Relaxed crystal structures

Mn4GaAlC2 (P-6m2), relaxed in r2SCAN:
{"group": "P-6m2", "cell": {"a": 2.866, "c": 12.692}, "sites": [["Mn", "2g", 0, 0, 0.3338], ["Mn", "2h", "1/3", "2/3", 0.1632], ["Ga", "1a", 0, 0, 0], ["Al", "1d", "1/3", "2/3", 0.5], ["C", "2i", "2/3", "1/3", 0.2488]]}

Li2Mn4GaGe (P4/mmm), relaxed in r2SCAN:
{"group": "P4/mmm", "cell": {"a": 4.363, "c": 5.979}, "sites": [["Mn", "4i", 0, 0.5, 0.2464], ["Ga", "1a", 0, 0, 0], ["Ge", "1d", 0.5, 0.5, 0.5], ["Li", "1c", 0.5, 0.5, 0], ["Li", "1b", 0, 0, 0.5]]}

ThMn2GaGe (I4mm), relaxed in r2SCAN:
{"group": "I4mm", "cell": {"a": 4.175, "c": 10.92}, "sites": [["Th", "2a", 0, 0, 0], ["Mn", "4b", 0, 0.5, 0.2509], ["Ga", "2a", 0, 0, 0.3839], ["Ge", "2a", 0, 0, 0.6166]]}

Mn2ZnGa (P4/mmm), relaxed in r2SCAN:
{"group": "P4/mmm", "cell": {"a": 3.176, "c": 5.644}, "sites": [["Mn", "2h", 0.5, 0.5, 0.2496], ["Ga", "1a", 0, 0, 0], ["Zn", "1b", 0, 0, 0.5]]}
